Relaxed point defects in CdIn4P4Se (R3m)

Each is one defect in a periodic cell, named by the atoms that it adds and removes. Nearby atoms may have rearranged, and its site needn't be the most stable one. Unless it was free, the lattice is the bulk crystal's, which may come from another functional.

Cd in place of one P atom (Cd8In28P27Se7, charge +3), loosely relaxed in r2SCAN:
70
Lattice="-8.3894 -7.2655 0 2.0974 -10.8982 0 0 -2.4218 17.2683" pbc="T T T"
P -4.161 -14.531 2.471
P -6.334 -10.955 2.468
P -2.163 -10.875 2.49
P -4.124 -7.23 2.476
P -0.019 -7.235 2.485
P -2.097 -3.676 2.478
In -6.285 -15.39 3.423
In -0.349 -12.298 3.423
In -4.234 -12.125 3.354
In -5.925 -8.678 3.408
In -2.058 -8.477 3.386
In -4.195 -4.852 3.379
In -0.023 -4.832 3.399
Cd -6.281 -18.188 4.204
P -4.207 -12.108 5.912
P -6.31 -8.463 5.944
P -2.125 -8.458 5.931
P -0.005 -4.864 5.935
P -4.176 -4.824 5.924
P -6.297 -15.738 5.964
P 0.008 -12.089 5.955
In -4.14 -16.918 6.808
In -6.285 -13.28 6.818
In -2.136 -13.331 6.803
In -4.162 -9.72 6.804
In -0.052 -9.647 6.817
In -2.101 -6.053 6.794
In 0 -2.486 6.811
P -4.196 -16.951 9.344
P -2.097 -13.311 9.341
P -4.211 -9.682 9.344
P -0.004 -9.686 9.35
P -2.101 -6.046 9.337
P -0.003 -2.418 9.347
P -6.295 -13.322 9.355
In -6.289 -18.167 10.156
In -4.188 -14.534 10.157
In -6.296 -10.906 10.17
In -2.104 -10.895 10.153
In -4.187 -7.263 10.153
In -0.007 -7.269 10.151
In -2.094 -3.636 10.162
P -6.29 -18.169 12.727
P -4.19 -14.527 12.718
P -6.297 -10.894 12.737
P -2.114 -10.887 12.715
P -4.18 -7.251 12.715
P 0.002 -7.28 12.713
P -2.092 -3.622 12.731
In -6.278 -15.75 13.483
In -2.087 -15.737 13.496
In -4.194 -12.117 13.496
In -0.016 -12.097 13.483
In -6.262 -8.466 13.478
In -2.091 -8.479 13.505
In 0.003 -4.874 13.476
Se -2.111 -15.754 16.126
Se -6.297 -15.725 16.113
Se -4.174 -12.12 16.128
Se -0.085 -12.048 16.145
Se -2.093 -8.476 16.132
Se -6.19 -8.428 16.135
Se -0.009 -4.947 16.134
Cd 0.007 -2.421 16.512
Cd -4.229 -16.902 17.221
Cd -2.121 -13.378 17.239
Cd -6.235 -13.325 17.219
Cd -4.135 -9.738 17.228
Cd 0.02 -9.62 17.236
Cd -2.162 -6.079 17.23

Cd in place of one P atom (Cd8In28P27Se7, charge -1), loosely relaxed in r2SCAN:
70
Lattice="-8.3894 -7.2655 0 2.0974 -10.8982 0 0 -2.4218 17.2683" pbc="T T T"
Cd -4.138 -14.59 0.041
Cd -4.142 -7.259 0.001
Cd -0.023 -7.349 0.014
Cd -6.281 -10.718 0.075
P -6.302 -18.15 2.483
P -2.114 -10.901 2.508
P -4.183 -7.257 2.512
P -0.013 -7.295 2.52
P -2.092 -3.629 2.485
P -4.175 -14.542 2.554
P -6.291 -10.863 2.57
In -6.285 -15.749 3.344
In -4.194 -12.121 3.346
In -0.003 -12.111 3.314
In -2.104 -8.491 3.35
In -6.29 -8.441 3.342
In 0.003 -4.872 3.285
In -4.161 -4.848 3.355
P 0.003 -4.899 5.848
P -6.293 -15.753 5.915
P -4.196 -12.122 5.919
P -0.013 -12.118 5.889
P -6.305 -8.464 5.9
P -2.121 -8.486 5.911
P -4.168 -4.847 5.924
In -0.003 -2.483 6.622
In -4.174 -16.951 6.74
In -6.287 -13.337 6.744
In -4.216 -9.701 6.727
In -0.013 -9.697 6.724
In -2.095 -13.336 6.763
In -2.071 -6.075 6.757
P -0.019 -2.577 9.15
P -4.223 -17.006 9.291
P -2.134 -13.362 9.341
P -6.294 -13.339 9.317
P -4.229 -9.698 9.286
P -0.013 -9.723 9.279
P -2.067 -6.095 9.325
In -6.326 -18.377 10.002
In -2.124 -10.913 10.108
In -4.189 -7.282 10.112
In -2.102 -3.668 10.139
In -4.236 -14.606 10.173
In -6.307 -10.917 10.151
In 0.041 -7.325 10.188
Cd -6.259 -18.176 12.657
P -0.01 -14.408 12.709
P -6.338 -10.794 12.726
P -2.339 -10.822 12.668
P -3.982 -7.171 12.671
P -4.281 -14.589 12.763
P 0.137 -7.221 12.775
In -0.23 -11.916 13.432
In -2.081 -15.665 13.479
In -4.342 -12.148 13.489
In -1.974 -8.431 13.492
In -6.052 -8.307 13.498
In -0.034 -4.767 13.495
In -6.291 -15.805 13.918
Se -2.1 -15.754 16.121
Se -4.179 -12.092 16.122
Se -0.047 -12.132 16.098
Se -2.054 -8.475 16.125
Se -0.006 -4.806 16.134
Se -6.232 -8.495 16.157
Se -6.278 -15.644 16.488
Cd 2.089 -13.268 17.225
Cd -2.088 -6.054 17.235
Cd -2.112 -13.351 17.264

Cd in place of one P atom (Cd8In28P27Se7, charge -3), relaxed in r2SCAN:
70
Lattice="-8.3894 -7.2655 0 2.0974 -10.8982 0 0 -2.4218 17.2683" pbc="T T T"
Cd -2.174 -10.971 0.042
Cd -6.316 -10.809 0.035
Cd -4.112 -7.284 0.02
P -6.295 -18.159 2.518
P -4.194 -14.525 2.511
P -4.179 -7.26 2.533
P -0.004 -7.275 2.486
P -2.084 -3.621 2.457
P -6.3 -10.866 2.551
P -2.128 -10.917 2.555
In -6.288 -15.742 3.333
In 0.004 -12.117 3.331
In -2.09 -8.483 3.336
In -0.002 -4.864 3.309
In -4.168 -4.828 3.308
In -4.217 -12.124 3.367
In -6.285 -8.456 3.364
P -6.289 -15.743 5.897
P -4.21 -12.113 5.93
P 0.002 -12.102 5.896
P -6.301 -8.461 5.922
P -2.124 -8.472 5.892
P -0.004 -4.872 5.873
P -4.159 -4.814 5.869
In -4.149 -16.924 6.723
In -0.018 -9.672 6.725
In -0.001 -2.462 6.726
In -6.298 -13.34 6.76
In -2.085 -13.31 6.751
In -4.206 -9.691 6.759
In -2.093 -6.062 6.753
P -4.17 -16.931 9.245
P -0.02 -9.662 9.246
P -0.013 -2.441 9.249
P -6.287 -13.323 9.309
P -2.096 -13.298 9.302
P -4.21 -9.697 9.311
P -2.105 -6.056 9.308
In -6.285 -18.156 10.164
In -4.176 -14.543 10.161
In -6.32 -10.899 10.16
In -2.077 -10.878 10.166
In -4.21 -7.273 10.158
In 0.008 -7.274 10.164
In -2.093 -3.629 10.154
P -0.161 -14.584 12.709
P -4.124 -14.466 12.716
P -6.283 -10.978 12.714
P -2.119 -10.87 12.723
P -4.135 -7.412 12.716
P 0.051 -7.129 12.719
Cd -6.303 -18.132 12.788
In -1.957 -8.46 13.445
In -0.088 -4.74 13.44
In -2.167 -15.912 13.45
In -6.242 -15.665 13.539
In -0.024 -12.17 13.547
In -4.166 -12.091 13.48
In -6.294 -8.555 13.551
Se -2.132 -15.782 16.115
Se -4.197 -12.104 16.142
Se -2.055 -8.473 16.115
Se -0.013 -4.792 16.111
Se -6.287 -15.626 16.263
Se -0.11 -12.174 16.264
Se -6.217 -8.532 16.264
Cd -4.233 -16.975 17.245
Cd 0.04 -9.712 17.219
Cd -2.091 -6.046 17.194
Cd 2.082 -13.281 17.255

Cd in place of one P atom (Cd8In28P27Se7, charge +2, atomic moments summing to 0.5 μB), relaxed in r2SCAN:
70
Lattice="-8.3894 -7.2655 0 2.0974 -10.8982 0 0 -2.4218 17.2683" pbc="T T T"
Cd -4.238 -14.484 -0.001
Cd -6.235 -10.906 0.018
Cd -2.141 -10.949 0.015
Cd -4.125 -7.31 0.015
Cd 0.022 -7.2 0.016
Cd -2.164 -3.657 0.022
Cd -6.272 -18.164 2.501
P -4.189 -14.56 2.515
P -6.329 -10.92 2.524
P -2.241 -10.872 2.523
P -4.063 -7.207 2.516
P -0.029 -7.204 2.53
P -2.102 -3.586 2.53
In -4.273 -12.132 3.411
In -0.294 -12.136 3.446
In -6.005 -8.548 3.386
In -2.061 -8.482 3.423
In -4.174 -4.826 3.409
In -0.038 -4.776 3.423
In -6.324 -15.346 3.54
P -6.29 -8.479 5.928
P -6.297 -15.753 6.01
P -4.209 -12.122 5.961
P -0.01 -12.103 5.964
P -2.107 -8.477 5.969
P -0.005 -4.85 5.966
P -4.188 -4.836 5.957
In -4.16 -16.971 6.781
In -6.295 -13.306 6.828
In -2.109 -13.332 6.804
In -4.193 -9.707 6.791
In -0.029 -9.698 6.809
In -2.098 -6.06 6.796
In 0.007 -2.434 6.769
P -4.193 -16.967 9.342
P 0.005 -2.427 9.333
P -6.292 -13.331 9.375
P -2.095 -13.329 9.358
P -4.198 -9.698 9.352
P 0.001 -9.703 9.362
P -2.094 -6.059 9.354
In -6.282 -18.184 10.166
In -4.184 -14.554 10.163
In -6.291 -10.908 10.17
In -2.095 -10.913 10.168
In -4.185 -7.28 10.159
In 0 -7.286 10.163
In -2.083 -3.643 10.166
P -6.284 -18.182 12.748
P -4.186 -14.544 12.734
P -6.29 -10.907 12.747
P -2.106 -10.903 12.741
P -4.175 -7.268 12.731
P 0.007 -7.292 12.733
P -2.09 -3.638 12.748
In -6.274 -15.763 13.511
In -2.087 -15.755 13.525
In -4.191 -12.133 13.521
In -0.006 -12.116 13.514
In -6.26 -8.484 13.504
In -2.085 -8.493 13.534
In 0.01 -4.882 13.496
Se -6.299 -15.724 16.141
Se -4.19 -12.111 16.149
Se -2.115 -15.755 16.157
Se -0.079 -12.06 16.183
Se -2.085 -8.47 16.159
Se -6.191 -8.435 16.164
Se -0.007 -4.957 16.155
Cd 0.014 -2.439 16.622

Cd in place of one P atom (Cd8In28P27Se7, charge -2, atomic moments summing to 0.5 μB), loosely relaxed in r2SCAN:
70
Lattice="-8.3894 -7.2655 0 2.0974 -10.8982 0 0 -2.4218 17.2683" pbc="T T T"
Cd -4.183 -14.573 0.015
Cd -2.161 -10.96 0.025
Cd -4.119 -7.285 0.008
Cd -6.302 -10.761 0.055
P -6.298 -18.157 2.504
P -4.185 -14.531 2.537
P -2.124 -10.91 2.536
P -4.178 -7.261 2.519
P -0.009 -7.286 2.508
P -2.088 -3.627 2.466
P -6.295 -10.866 2.56
In -6.285 -15.747 3.339
In -0.001 -12.116 3.32
In -2.099 -8.488 3.345
In -0.001 -4.868 3.297
In -4.163 -4.839 3.325
In -4.207 -12.122 3.364
In -6.285 -8.45 3.352
P -6.29 -15.745 5.906
P -4.202 -12.115 5.93
P -0.007 -12.107 5.889
P -6.301 -8.464 5.908
P -2.124 -8.473 5.902
P 0.001 -4.884 5.859
P -4.157 -4.827 5.889
In -4.155 -16.934 6.717
In -4.209 -9.693 6.748
In -0.018 -9.68 6.716
In -0.002 -2.47 6.668
In -6.293 -13.336 6.755
In -2.088 -13.322 6.758
In -2.08 -6.064 6.759
P -4.187 -16.965 9.248
P -0.018 -9.691 9.249
P -0.009 -2.501 9.19
P -6.287 -13.327 9.317
P -2.116 -13.332 9.323
P -4.212 -9.693 9.302
P -2.08 -6.069 9.322
In -6.299 -18.257 10.063
In -2.093 -10.897 10.138
In -4.197 -7.271 10.136
In -2.09 -3.638 10.142
In -4.206 -14.582 10.164
In -6.31 -10.899 10.155
In 0.03 -7.304 10.172
Cd -6.293 -18.176 12.691
P -4.21 -14.549 12.738
P -0.069 -14.479 12.709
P -6.313 -10.86 12.722
P -2.245 -10.86 12.698
P -4.055 -7.281 12.697
P 0.091 -7.182 12.744
In -2.101 -15.776 13.461
In -4.278 -12.138 13.47
In -0.144 -12.021 13.527
In -1.971 -8.455 13.465
In -6.171 -8.395 13.549
In -0.052 -4.755 13.462
In -6.28 -15.752 13.748
Se -2.117 -15.772 16.116
Se -4.194 -12.107 16.123
Se -2.054 -8.478 16.117
Se -0.011 -4.805 16.118
Se -0.088 -12.162 16.209
Se -6.221 -8.52 16.23
Se -6.283 -15.641 16.378
Cd 2.086 -13.287 17.244
Cd -2.091 -6.054 17.21
Cd 0.005 -9.74 17.259

Cd in place of one In atom (Cd8In27P28Se7, charge -1), relaxed in r2SCAN:
70
Lattice="-8.3894 -7.2655 0 2.0974 -10.8982 0 0 -2.4218 17.2683" pbc="T T T"
Cd 0.021 -7.25 -0.002
P -6.295 -18.154 2.503
P -4.194 -14.53 2.517
P -6.295 -10.886 2.517
P -2.104 -10.897 2.506
P -4.198 -7.261 2.507
P -0.011 -7.266 2.518
P -2.097 -3.628 2.505
In -6.29 -15.741 3.336
In -4.196 -12.113 3.335
In 0.004 -12.109 3.328
In -6.291 -8.472 3.336
In -2.1 -8.484 3.338
In -4.188 -4.846 3.333
In 0.006 -4.848 3.333
P -6.294 -15.738 5.913
P -4.198 -12.104 5.914
P -0.001 -12.103 5.905
P -6.296 -8.468 5.915
P -2.102 -8.475 5.915
P -4.196 -4.838 5.91
P -0.002 -4.842 5.91
In -6.289 -13.323 6.749
In -2.091 -13.319 6.739
In -4.195 -9.69 6.747
In 0.004 -9.688 6.748
In -2.096 -6.057 6.741
In 0.002 -2.427 6.74
In -4.192 -16.951 6.751
P -4.205 -16.948 9.318
P -6.294 -13.325 9.316
P -2.097 -13.312 9.307
P -4.199 -9.686 9.318
P 0.003 -9.679 9.315
P -2.107 -6.052 9.307
P 0 -2.426 9.307
In -2.087 -10.897 10.149
In -2.095 -3.636 10.145
In -6.292 -18.18 10.172
In -4.181 -14.529 10.174
In -6.291 -10.911 10.151
In -4.201 -7.265 10.15
In -0.008 -7.261 10.173
P -6.296 -18.172 12.717
P -4.192 -14.523 12.721
P -6.286 -10.914 12.723
P -2.089 -10.878 12.721
P -4.219 -7.266 12.722
P -0.008 -7.259 12.719
P -2.101 -3.632 12.717
Cd -6.292 -15.749 13.507
In -2.111 -15.732 13.502
In -4.166 -12.131 13.504
In 0.023 -12.111 13.501
In -6.321 -8.493 13.503
In -2.091 -8.449 13.503
In -0.004 -4.867 13.503
Se -2.102 -15.749 16.14
Se -4.203 -12.105 16.141
Se -0.013 -12.103 16.139
Se -6.293 -8.469 16.141
Se -2.1 -8.477 16.14
Se 0.004 -4.837 16.14
Se -6.299 -15.741 16.175
Cd 2.092 -13.311 17.249
Cd -4.227 -16.937 17.265
Cd -6.293 -13.352 17.264
Cd -2.105 -13.326 17.252
Cd -4.197 -9.686 17.255
Cd -2.093 -6.053 17.251

In in place of one Se atom (Cd7In29P28Se6, charge +1), loosely relaxed in r2SCAN:
70
Lattice="-8.3894 -7.2655 0 2.0974 -10.8982 0 0 -2.4218 17.2683" pbc="T T T"
Cd -3.808 -14.715 0.143
Cd -6.447 -10.71 0.276
Cd -0.286 -7.245 0.268
P -6.306 -18.177 2.492
P -2.103 -10.888 2.48
P -4.225 -7.279 2.474
P -2.122 -3.636 2.482
P -4.216 -14.535 2.567
P -6.319 -10.875 2.71
P -0.058 -7.279 2.702
In -0.011 -12.118 3.319
In -4.177 -4.878 3.35
In -6.31 -15.79 3.356
In -4.168 -12.101 3.351
In -2.175 -8.514 3.403
In -6.303 -8.429 3.407
In -0.056 -4.836 3.409
P -6.291 -15.764 5.915
P -4.187 -12.129 5.913
P 0.005 -12.115 5.877
P -4.191 -4.856 5.908
P -0.027 -4.858 5.95
P -6.298 -8.479 5.951
P -2.132 -8.501 5.951
In -4.184 -16.963 6.741
In -6.294 -13.34 6.71
In -2.072 -13.332 6.711
In -0.006 -9.709 6.719
In -0.007 -2.443 6.728
In -4.209 -9.726 6.764
In -2.108 -6.084 6.759
P -4.17 -16.982 9.292
P -6.282 -13.355 9.276
P -2.06 -13.343 9.273
P -4.189 -9.727 9.325
P 0.005 -9.724 9.284
P -2.088 -6.089 9.323
P 0.013 -2.469 9.284
In -6.272 -18.213 10.047
In -4.158 -14.554 10.047
In -6.28 -10.95 10.11
In -2.078 -10.943 10.119
In -4.177 -7.308 10.123
In 0.025 -7.313 10.108
In -2.074 -3.669 10.121
P -6.251 -18.235 12.592
P -4.128 -14.566 12.593
P -6.26 -10.955 12.689
P -2.072 -10.956 12.705
P -4.153 -7.315 12.704
P 0.076 -7.346 12.681
P -2.047 -3.668 12.708
In -2.061 -15.782 13.43
In -6.266 -8.53 13.427
In 0.046 -4.933 13.443
In -6.139 -15.855 13.469
In -4.168 -12.192 13.46
In 0.064 -12.136 13.464
In -2.032 -8.53 13.458
Se -2.115 -15.645 16.089
Se -4.329 -12.26 16.119
Se 0.056 -11.943 16.125
Se -6.365 -8.46 16.085
Se -2.179 -8.514 16.118
Se -0.028 -4.876 16.104
In -6.412 -15.701 16.201
Cd -2.074 -13.197 17.237
Cd -4.307 -9.798 17.22
Cd -2.142 -6.07 17.235
Cd 2.042 -13.329 17.258

In in place of one Se atom (Cd7In29P28Se6, charge +3), relaxed in r2SCAN:
70
Lattice="-8.3894 -7.2655 0 2.0974 -10.8982 0 0 -2.4218 17.2683" pbc="T T T"
Cd 2.06 -10.915 0
Cd -3.728 -14.801 0.066
Cd -6.295 -10.386 0.086
Cd -0.439 -7.481 0.07
In -6.274 -13.321 0.808
P -6.294 -18.201 2.491
P -4.214 -14.517 2.523
P -6.292 -10.92 2.539
P -2.062 -10.871 2.486
P -4.199 -7.265 2.458
P 0.023 -7.242 2.532
P -2.133 -3.614 2.49
In -6.285 -15.836 3.387
In -4.106 -12.069 3.387
In 0.001 -12.113 3.365
In -2.139 -8.486 3.37
In -6.274 -8.43 3.38
In -4.152 -4.889 3.376
In -0.074 -4.799 3.395
P -6.293 -15.749 5.92
P -4.192 -12.108 5.918
P -0.001 -12.11 5.909
P -6.291 -8.488 5.915
P -2.092 -8.465 5.908
P -4.207 -4.844 5.914
P -0.005 -4.846 5.923
In -4.193 -16.97 6.734
In -6.286 -13.33 6.714
In -2.087 -13.325 6.726
In -4.18 -9.69 6.723
In 0.001 -9.699 6.725
In -2.101 -6.055 6.731
In -0.005 -2.429 6.725
P -4.196 -16.956 9.296
P -6.292 -13.325 9.282
P -2.089 -13.32 9.288
P -4.192 -9.69 9.281
P -0.002 -9.688 9.291
P -2.11 -6.051 9.291
P 0 -2.436 9.287
In -6.29 -18.187 10.06
In -4.178 -14.532 10.067
In -6.28 -10.908 10.073
In -2.095 -10.905 10.081
In -4.192 -7.281 10.083
In -0.008 -7.266 10.062
In -2.093 -3.64 10.098
P -6.297 -18.202 12.671
P -4.158 -14.518 12.68
P -6.293 -10.883 12.656
P -2.11 -10.908 12.664
P -4.178 -7.273 12.666
P -0.029 -7.244 12.679
P -2.098 -3.631 12.677
In -6.286 -15.751 13.064
In -4.214 -12.095 13.445
In -0.028 -12.12 13.444
In -6.257 -8.474 13.438
In 0.02 -4.818 13.44
In -2.068 -15.777 13.45
In -2.097 -8.515 13.451
Se -2.075 -15.684 16.086
Se -4.154 -12.121 16.084
Se 0.027 -12.111 16.082
Se -6.352 -8.518 16.077
Se -2.149 -8.425 16.091
Se -0.034 -4.845 16.08
Cd -4.227 -9.695 17.209
Cd -2.068 -13.298 17.262
Cd -2.097 -6.028 17.263

In in place of one Se atom (Cd7In29P28Se6, charge -1), loosely relaxed in r2SCAN:
70
Lattice="-8.3894 -7.2655 0 2.0974 -10.8982 0 0 -2.4218 17.2683" pbc="T T T"
Cd -3.877 -14.487 0.128
Cd -0.002 -6.547 0.109
Cd -6.829 -11.181 0.21
P -6.263 -18.154 2.47
P -2.061 -10.895 2.46
P -4.175 -7.315 2.481
P -2.043 -3.67 2.501
P -4.087 -14.569 2.62
P -6.286 -10.897 2.639
P 0.002 -7.264 2.554
In -6.254 -15.742 3.308
In -4.14 -12.125 3.318
In 0.039 -12.125 3.273
In -2.076 -8.507 3.346
In -6.275 -8.465 3.359
In -4.105 -4.91 3.36
In 0.03 -4.882 3.443
P -6.286 -15.747 5.897
P -4.167 -12.11 5.906
P 0.025 -12.111 5.857
P -6.287 -8.476 5.929
P -2.101 -8.488 5.924
P -4.16 -4.864 5.928
P -0.003 -4.866 5.983
In -4.179 -16.955 6.724
In -6.259 -13.334 6.733
In -2.055 -13.328 6.703
In 0.009 -9.706 6.721
In 0.009 -2.437 6.726
In -4.187 -9.706 6.755
In -2.094 -6.084 6.782
P -4.202 -16.959 9.282
P -6.292 -13.336 9.301
P -2.074 -13.312 9.271
P -4.204 -9.695 9.329
P -0.017 -9.705 9.296
P -2.129 -6.053 9.331
P 0.006 -2.451 9.287
In -6.292 -18.201 10.085
In -4.161 -14.534 10.085
In -0.022 -7.278 10.103
In -6.29 -10.927 10.152
In -2.104 -10.92 10.167
In -4.216 -7.275 10.153
In -2.092 -3.626 10.151
P -6.312 -18.19 12.618
P -4.211 -14.551 12.616
P -0.073 -7.265 12.647
P -0.02 -14.499 12.724
P -6.314 -10.913 12.726
P -4.233 -7.262 12.721
P -2.142 -10.927 12.752
In -6.353 -15.76 13.444
In -2.124 -15.732 13.509
In -4.237 -12.188 13.546
In -6.331 -8.481 13.523
In -2.132 -8.491 13.524
In -0.03 -4.871 13.509
In 0.015 -12.077 13.563
In -5.916 -15.862 16.093
Se -1.895 -15.567 16.123
Se -2.335 -8.556 16.143
Se -0.067 -4.711 16.134
Se -4.45 -12.491 16.174
Se 0.068 -11.667 16.179
Se -6.221 -8.463 16.151
Cd -2.01 -13.1 17.194
Cd 2.047 -13.144 17.208
Cd -4.36 -10.02 17.231
Cd -2.088 -6.116 17.234

In in place of one Se atom (Cd7In29P28Se6, charge -3), relaxed in r2SCAN:
70
Lattice="-8.3894 -7.2655 0 2.0974 -10.8982 0 0 -2.4218 17.2683" pbc="T T T"
Cd -4.162 -14.02 0.143
Cd -0.098 -6.751 0.13
P -6.292 -18.186 2.421
P -6.296 -10.968 2.382
P -2.135 -10.97 2.495
P -4.202 -7.344 2.487
P -2.054 -3.68 2.485
P -4.137 -14.565 2.626
P -0.071 -7.303 2.619
In -6.293 -15.775 3.275
In 0.015 -12.142 3.268
In -6.313 -8.577 3.255
In -4.142 -4.918 3.304
In -4.244 -12.134 3.374
In -2.13 -8.565 3.356
In 0.059 -4.872 3.364
P -6.294 -15.758 5.884
P 0.02 -12.112 5.866
P -6.293 -8.489 5.868
P -2.121 -8.51 5.944
P -4.171 -4.866 5.897
P 0.003 -4.856 5.935
P -4.196 -12.114 5.952
In -4.184 -16.971 6.712
In -6.286 -13.349 6.75
In -2.064 -13.334 6.706
In 0.009 -9.705 6.742
In -2.089 -6.08 6.748
In 0.017 -2.435 6.727
In -4.216 -9.701 6.778
P -4.207 -16.948 9.281
P -6.287 -13.317 9.316
P -2.064 -13.287 9.272
P -4.208 -9.675 9.343
P 0.016 -9.684 9.307
P -2.111 -6.037 9.306
P 0.012 -2.428 9.281
In -4.155 -14.523 10.109
In -0.008 -7.259 10.146
In -6.277 -18.192 10.201
In -6.296 -10.904 10.182
In -2.08 -10.88 10.16
In -4.207 -7.242 10.159
In -2.075 -3.615 10.15
P -4.155 -14.432 12.636
P -6.287 -17.985 12.721
P 0.008 -14.433 12.711
P -6.286 -10.854 12.738
P -2.062 -10.816 12.726
P -4.233 -7.214 12.714
P -0.026 -7.168 12.675
In -2.097 -15.67 13.488
In -4.141 -12.054 13.545
In -2.09 -8.389 13.526
In 0.07 -12.012 13.575
In -6.357 -8.416 13.563
In -0.02 -4.785 13.568
In -6.269 -15.36 13.856
In -6.329 -17.068 15.965
Se -1.92 -15.849 16.087
Se -4.362 -12.361 16.128
Se -2.335 -8.507 16.126
Se -0.174 -12.133 16.191
Se -6.195 -8.477 16.178
Se 0.205 -4.884 16.162
Cd -6.332 -14.337 17.055
Cd 2.065 -13.287 17.112
Cd -2.195 -13.457 17.213
Cd -4.303 -9.983 17.22
Cd -1.897 -6.086 17.213

In in place of one Se atom (Cd7In29P28Se6, charge +2, atomic moments summing to 0.5 μB), relaxed in r2SCAN:
70
Lattice="-8.3894 -7.2655 0 2.0974 -10.8982 0 0 -2.4218 17.2683" pbc="T T T"
Cd -3.727 -14.804 0.012
Cd -6.288 -10.389 0.033
Cd -0.446 -7.492 0.02
In -6.278 -13.322 0.716
P -4.205 -7.262 2.447
P -6.303 -18.197 2.484
P -4.208 -14.518 2.482
P -6.293 -10.912 2.503
P -2.067 -10.872 2.477
P 0.015 -7.242 2.493
P -2.128 -3.613 2.479
In -6.287 -15.819 3.356
In -4.12 -12.073 3.361
In -0.006 -12.115 3.365
In -2.14 -8.482 3.352
In -6.281 -8.433 3.363
In -4.152 -4.882 3.363
In -0.064 -4.802 3.375
P -6.292 -15.74 5.894
P -4.196 -12.109 5.898
P -0.009 -12.11 5.911
P -6.293 -8.486 5.902
P -2.089 -8.465 5.895
P -4.203 -4.842 5.908
P -0.004 -4.833 5.911
In -4.195 -16.965 6.727
In -6.291 -13.325 6.718
In -2.098 -13.326 6.745
In -4.18 -9.69 6.72
In 0.007 -9.695 6.726
In -2.093 -6.057 6.742
In -0.004 -2.416 6.746
P -4.192 -16.954 9.283
P -6.294 -13.322 9.278
P -2.118 -13.335 9.305
P -4.189 -9.688 9.276
P -0.003 -9.689 9.285
P -2.08 -6.061 9.302
P 0 -2.403 9.306
In -6.287 -18.141 10.122
In -4.217 -14.553 10.128
In -6.285 -10.904 10.079
In -2.092 -10.911 10.09
In -4.185 -7.272 10.087
In 0.028 -7.288 10.125
In -2.092 -3.638 10.085
P -6.288 -18.123 12.703
P -4.231 -14.554 12.712
P -6.288 -10.903 12.655
P -2.094 -10.9 12.666
P -4.197 -7.265 12.665
P 0.038 -7.296 12.711
P -2.091 -3.632 12.659
In -2.1 -15.737 13.4
In -4.183 -12.131 13.4
In 0.027 -12.112 13.397
In -6.301 -8.485 13.398
In -2.086 -8.476 13.408
In 0.007 -4.871 13.391
In -6.282 -15.757 13.786
Se -2.053 -15.694 16.062
Se -4.139 -12.115 16.065
Se 0.015 -12.132 16.061
Se -6.353 -8.536 16.062
Se -2.161 -8.423 16.071
Se -0.033 -4.833 16.057
Cd -2.076 -13.321 17.248
Cd -4.229 -9.697 17.197
Cd -2.076 -6.033 17.248
Cd 2.052 -13.331 17.258

In in place of one P atom (Cd7In29P27Se7, charge -2), loosely relaxed in r2SCAN:
70
Lattice="-8.3894 -7.2655 0 2.0974 -10.8982 0 0 -2.4218 17.2683" pbc="T T T"
Cd -2.163 -10.957 0.04
Cd -6.309 -10.82 0.036
Cd -4.123 -7.285 0.024
P -6.296 -18.158 2.517
P -4.196 -14.525 2.511
P -6.299 -10.873 2.547
P -2.122 -10.911 2.549
P -4.183 -7.261 2.532
P -0.005 -7.274 2.492
P -2.09 -3.625 2.475
In -6.288 -15.742 3.331
In 0.003 -12.116 3.329
In -2.092 -8.483 3.337
In -0.002 -4.862 3.312
In -4.176 -4.833 3.313
In -4.211 -12.122 3.36
In -6.287 -8.461 3.355
P -6.291 -15.74 5.896
P -4.206 -12.112 5.925
P 0 -12.105 5.896
P -6.299 -8.467 5.916
P -2.118 -8.471 5.896
P -0.003 -4.868 5.877
P -4.169 -4.82 5.877
In -4.159 -16.932 6.711
In -2.088 -13.314 6.746
In -4.202 -9.693 6.749
In -0.014 -9.677 6.713
In -2.094 -6.06 6.746
In 0 -2.457 6.712
In -6.295 -13.335 6.752
P -4.168 -16.934 9.243
P -0.023 -9.665 9.245
P -0.007 -2.449 9.246
P -6.288 -13.324 9.31
P -2.096 -13.305 9.304
P -4.206 -9.693 9.309
P -2.101 -6.056 9.308
In -6.286 -18.166 10.083
In -4.204 -7.272 10.148
In -2.092 -3.632 10.146
In -4.181 -14.544 10.152
In -6.308 -10.901 10.153
In -2.08 -10.885 10.153
In 0.009 -7.274 10.154
P -0.126 -14.577 12.711
P -4.136 -14.476 12.717
P -6.283 -10.964 12.718
P -2.137 -10.87 12.717
P -4.13 -7.365 12.715
P 0.027 -7.148 12.719
In -6.3 -18.144 12.768
In -2.148 -15.868 13.481
In -4.177 -12.1 13.499
In -1.985 -8.465 13.478
In -0.067 -4.758 13.474
In -6.258 -15.618 13.565
In -0.088 -12.18 13.565
In -6.226 -8.562 13.572
Se -2.123 -15.773 16.128
Se -4.196 -12.105 16.145
Se -2.064 -8.472 16.127
Se -0.012 -4.804 16.125
Se -6.288 -15.641 16.245
Se -0.094 -12.163 16.244
Se -6.225 -8.525 16.247
Cd 0.029 -9.706 17.233
Cd -2.092 -6.048 17.22
Cd -4.223 -16.97 17.253
Cd 2.084 -13.291 17.26
